Relaxed crystal structures

Sn(SeO3)2 (Pa-3), relaxed in r2SCAN:
{"group": "Pa-3", "cell": {"a": 8.224}, "sites": [["Sn", "4a", 0, 0, 0], ["Se", "8c", 0.3333, 0.3333, 0.3333], ["O", "24d", 0.0332, 0.7447, 0.4652]]}

Mn(SeO3)2 (Pa-3), relaxed in r2SCAN:
{"group": "Pa-3", "cell": {"a": 7.778}, "sites": [["Mn", "4a", 0, 0, 0], ["Se", "8c", 0.3306, 0.3306, 0.3306], ["O", "24d", 0.0272, 0.7396, 0.4727]]}

Tc(SeO3)2 (Pa-3), relaxed in r2SCAN:
{"group": "Pa-3", "cell": {"a": 8.104}, "sites": [["Tc", "4a", 0, 0, 0], ["Se", "8c", 0.3318, 0.3318, 0.3318], ["O", "24d", 0.0328, 0.7425, 0.4674]]}

La2IrO6 (P21/c), relaxed in r2SCAN:
{"group": "P2_1/n", "cell": {"a": 5.476, "b": 6.295, "c": 7.684, "beta": 85.32}, "sites": [["Ir", "2a", 0, 0, 0], ["La", "4e", 0.4655, 0.0915, 0.2536], ["O", "4e", 0.8778, 0.9519, 0.238], ["O", "4e", 0.1367, 0.2696, 0.0645], ["O", "4e", 0.7027, 0.1486, 0.9532]]}

BaOs2O6 (I4122), relaxed in r2SCAN:
{"group": "I4_122", "cell": {"a": 7.119, "c": 10.07}, "sites": [["Ba", "4a", 0, 0, 0], ["Os", "8f", 0.5042, 0.25, 0.125], ["O", "8c", 0, 0, 0.301], ["O", "8d", 0.3111, 0.3111, 0], ["O", "8e", 0.2899, 0.7101, 0]]}

RaOs2O6 (Fd-3m), relaxed in r2SCAN:
{"group": "Fd-3m", "origin": 2, "cell": {"a": 10.109}, "sites": [["Ra", "8b", 0.375, 0.375, 0.375], ["Os", "16c", 0, 0, 0], ["O", "48f", 0.3228, 0.125, 0.125]]}

RaRu2O6 (Fd-3m), relaxed in r2SCAN:
{"group": "Fd-3m", "origin": 2, "cell": {"a": 10.047}, "sites": [["Ra", "8b", 0.375, 0.375, 0.375], ["Ru", "16c", 0, 0, 0], ["O", "48f", 0.323, 0.125, 0.125]]}

RaOs2O6 (P-1), relaxed in r2SCAN:
{"group": "P-1", "cell": {"a": 5.755, "b": 6.583, "c": 7.295, "alpha": 65.4, "beta": 69.68, "gamma": 74.39}, "sites": [["Ra", "2i", 0.2031, 0.2119, 0.3802], ["Os", "2i", 0.1803, 0.8572, 0.9556], ["Os", "2i", 0.3663, 0.4054, 0.7387], ["O", "2i", 0.0204, 0.3823, 0.8745], ["O", "2i", 0.0945, 0.9802, 0.1773], ["O", "2i", 0.3063, 0.7234, 0.7311], ["O", "2i", 0.3004, 0.546, 0.4623], ["O", "2i", 0.3856, 0.1013, 0.7453], ["O", "2i", 0.4818, 0.6927, 0.04]]}

RaOs2O6 (Fd-3m), relaxed in HSE06:
{"group": "Fd-3m", "origin": 2, "cell": {"a": 10.084}, "sites": [["Ra", "8b", 0.375, 0.375, 0.375], ["Os", "16c", 0, 0, 0], ["O", "48f", 0.3231, 0.125, 0.125]]}

RaOs2O6 (P-1), relaxed in HSE06:
{"group": "P-1", "cell": {"a": 5.757, "b": 6.557, "c": 7.295, "alpha": 65.59, "beta": 69.47, "gamma": 74.76}, "sites": [["Ra", "2i", 0.2029, 0.2138, 0.3781], ["Os", "2i", 0.1828, 0.8568, 0.9556], ["Os", "2i", 0.3672, 0.4052, 0.7376], ["O", "2i", 0.0195, 0.381, 0.8733], ["O", "2i", 0.0897, 0.9826, 0.1747], ["O", "2i", 0.3093, 0.7198, 0.734], ["O", "2i", 0.3009, 0.5444, 0.463], ["O", "2i", 0.386, 0.1005, 0.7434], ["O", "2i", 0.4812, 0.6967, 0.0402]]}

RaOs2O6 (Cmcm), relaxed in r2SCAN:
{"group": "Cmcm", "cell": {"a": 5.931, "b": 11.137, "c": 7.657}, "sites": [["Ra", "4c", 0, 0.0879, 0.25], ["Os", "8f", 0, 0.3605, 0.002], ["O", "4c", 0, 0.3573, 0.25], ["O", "4c", 0, 0.6375, 0.25], ["O", "8d", 0.25, 0.25, 0], ["O", "8e", 0.2918, 0, 0]]}

RaOs2O6 (P4/m), relaxed in r2SCAN:
{"group": "P4/m", "cell": {"a": 12.405, "c": 3.827}, "sites": [["Ra", "1a", 0, 0, 0], ["Ra", "4j", 0.1791, 0.6745, 0], ["Os", "2f", 0, 0.5, 0.5], ["Os", "4k", 0.0739, 0.2195, 0.5], ["Os", "4k", 0.566, 0.2914, 0.5], ["O", "2e", 0, 0.5, 0], ["O", "4j", 0.0764, 0.216, 0], ["O", "4j", 0.5692, 0.2896, 0], ["O", "4k", 0.2948, 0.7869, 0.5], ["O", "4k", 0.3463, 0.0079, 0.5], ["O", "4k", 0.8426, 0.4892, 0.5], ["O", "4k", 0.1488, 0.0734, 0.5], ["O", "4k", 0.6435, 0.4265, 0.5]]}

RaOs2O6 (P41212), relaxed in r2SCAN:
{"group": "P4_12_12", "cell": {"a": 7.137, "c": 10.011}, "sites": [["Ra", "4a", 0.1998, 0.1998, 0], ["Os", "8b", 0.0227, 0.2552, 0.3624], ["O", "4a", 0.5399, 0.5399, 0], ["O", "4a", 0.9106, 0.9106, 0], ["O", "8b", 0.011, 0.5786, 0.7086], ["O", "8b", 0.2217, 0.7406, 0.9486]]}
